Relaxed structures: NaNb0.75Sb0.25O3/BaTiO3 on SrTiO3(001)

Each layer is strained to the substrate's lattice, and an alloy is one ordered cell. In a superlattice, the layers' middles were held while the interfaces relaxed.

A superlattice of the two layers (Ba11Na13Nb10O72Sb3Ti11), relaxed in r2SCAN:
120
Lattice="5.524 0 0 0 5.524 0 0.0006 0.0185 47.4757" pbc="T T T"
O 4.167 1.348 0.131
O 4.18 4.13 0.118
O 2.705 2.757 1.98
Ba 2.75 0.002 2.057
Ba 5.511 2.762 2.061
O 0.046 5.514 2.128
Ti 5.511 0.01 4.014
O 1.394 1.378 4.094
O 4.141 1.377 4.062
Ti 2.74 2.772 4.144
O 1.395 4.123 4.095
O 4.139 4.125 4.064
O 2.767 2.759 6.088
Ba 5.519 2.762 6.107
Ba 2.76 5.525 6.107
O 5.52 5.521 6.145
O 1.381 1.381 8.124
O 4.143 1.381 8.124
Ti 2.762 2.762 8.124
O 1.381 4.143 8.124
O 4.143 4.143 8.124
Ti 0 5.524 8.124
Ba 0 2.762 10.155
O 2.762 2.762 10.155
O 0 5.524 10.155
Ba 2.762 5.524 10.155
O 1.381 1.381 12.186
O 4.143 1.381 12.186
Ti 2.762 2.762 12.186
O 1.381 4.143 12.186
O 4.143 4.143 12.186
Ti 0 5.524 12.186
Ba 0 2.762 14.217
O 2.762 2.762 14.217
O 0 5.524 14.217
Ba 2.762 5.524 14.217
O 1.368 1.381 16.235
O 4.128 1.383 16.241
Ti 2.779 2.767 16.217
O 1.371 4.142 16.231
O 4.128 4.138 16.239
Ti 0.02 5.528 16.242
Ba 2.764 0.008 18.274
Ba 0.004 2.769 18.252
O 2.741 2.762 18.274
O 0.005 5.514 18.25
O 4.143 1.366 20.238
Ti 2.786 2.808 20.248
Ti 0.01 0.051 20.282
O 1.372 1.337 20.304
O 1.372 4.116 20.317
O 4.117 4.12 20.265
Na 2.812 0.008 22.038
Ba 0.013 2.77 22.182
O 5.376 0.025 22.299
O 2.836 2.685 22.326
O 1.646 4.411 24.042
O 1.156 1.633 24.242
Nb 2.777 2.681 24.281
Nb 0.082 5.45 24.268
O 4.376 3.962 24.449
O 3.975 1.227 24.469
Na 0.009 2.624 26.245
O 2.433 2.914 26.233
Na 2.812 5.373 26.197
O 0.342 5.532 26.223
O 3.968 1.202 27.851
O 4.354 3.952 27.909
Sb 2.78 2.768 28.154
Nb 0.012 5.521 28.153
O 1.211 1.571 28.405
O 1.581 4.329 28.463
Na 2.746 0.14 30.088
O 3.171 2.673 30.081
Na 0.035 2.892 30.076
O 5.139 5.482 30.085
O 1.2 1.568 31.736
O 1.563 4.328 31.729
Nb 2.762 2.769 32.008
Nb 0 5.531 32.008
O 3.962 1.211 32.286
O 4.325 3.97 32.28
O 0.39 0.071 33.942
Na 5.493 2.643 33.936
O 2.353 2.847 33.945
Na 2.79 5.405 33.938
O 3.972 1.225 35.576
O 4.312 3.984 35.58
Sb 2.762 2.772 35.875
Nb 0 5.534 35.875
O 1.213 1.56 36.17
O 1.553 4.319 36.173
Na 2.734 0.139 37.812
O 3.172 2.697 37.804
Na 0.032 2.901 37.814
O 5.135 5.473 37.808
O 1.158 1.608 39.46
O 1.569 4.357 39.452
Nb 0.126 0.033 39.699
Nb 2.892 2.753 39.753
O 3.914 1.18 40.014
O 4.337 3.951 40.011
O 0.377 0.088 41.657
Na 0.014 2.662 41.677
O 2.351 2.873 41.654
Na 2.819 5.385 41.672
O 3.949 1.223 43.312
O 4.322 3.987 43.323
Nb 0.007 0.024 43.573
Sb 2.75 2.783 43.573
O 1.176 1.61 43.847
O 1.574 4.362 43.854
O 3.089 2.721 45.499
O 5.234 5.515 45.525
Na 2.733 0.107 45.566
Na 5.505 2.866 45.568
Ti 5.45 0.045 47.345
O 1.385 1.369 47.377
Nb 2.739 2.8 47.432
O 1.389 4.162 47.36
